AgCr4NiSe8 (F-43m)

AgCr4NiSe8 was built from InCr4NiSe8 (F-43m; itself a constructed crystal) by replacing In by Ag.

PBEsol: plane-wave DFT (our DFT code), gave the structure
SevenNet-l3i5: machine-learned potential, relaxed for itself
LDA: plane-wave DFT (VASP), at the PBEsol geometry

Computing times, on virtual CPUs of a shared AMD EPYC server
Method | k-points | One run
PBEsol (our DFT code) | 5×5×5 | 1.9 min on 1 CPU
LDA (VASP) | 5×5×5 | not given
r2SCAN (our DFT code) | 5×5×5 | 1.9 min on 1 CPU
HSE12 (VASP) | 3×3×3 | not given
HSE06 (VASP) | 3×3×3 | not given
SevenNet-l3i5 | n/a | under 1 s on 1 CPU
PBEsol+DMFT (w2dynamics) | 6×6×6 | not given
One run is the wall time to compute the 14-atom cell from scratch, at fixed geometry with those k-points, plus any analysis of its bands, orbitals and charges, which differs between methods. DMFT's k-points and times are for primitive cells, which can have fewer atoms, and one run covers its bands and all the iterations of its loop.

The density of states is a broadened average over interpolated bands, and can be 20% or more from the value at the Fermi level itself. Bulk AgCr4NiSe8 was computed with parallel spins. At its relaxed geometry under PBEsol, one antiparallel start ends about 75 meV per magnetic atom higher, and no other order was tried.

The crystal is cubic, F-43m (No. 216), with a = 10.294 Å. Its sites are Cr 16e (0.1278, 0.1278, 0.6278); Ni 4a (0, 0, 0); Se 16e (0.1112, 0.1112, 0.3888), 16e (0.1293, 0.1293, 0.8707); Ag 4c (1/4, 1/4, 1/4).

At 0 K, PBEsol finds no imaginary vibration at the zone centre, though r2SCAN in our DFT code finds it unstable, with imaginary vibration at the zone centre (down to 362i cm⁻¹).

Property | Method and value
Formation energy (eV/atom) | SevenNet-l3i5 gives −0.454
Spin moment per atom (μB) | LDA gives 0.68
Volume per atom (Å³) | SevenNet-l3i5 gives 20.60
Bulk modulus (GPa) | SevenNet-l3i5 gives 65
Density of states within 0.4 eV of E_F (states/eV per atom) | LDA gives 0.49

The hybrid HSE06 in our DFT code has no result, as its electronic state failed the program's own checks. Dynamical mean-field theory (PBEsol+DMFT in w2dynamics; U = 4.5 eV and J = 0.7 eV on Cr d; U = 8.5 eV and J = 0.93 eV on Ni d; a static U of 3 eV on Se p) describes the paramagnet at 600 K. Such results depend on U and J, and some true Mott insulators stay metals. The paramagnet is a bad metal, in which d electrons of Cr scatter too strongly to form quasiparticles, so it has no mass enhancement. It has unscreened d moments of up to 3.1 μB.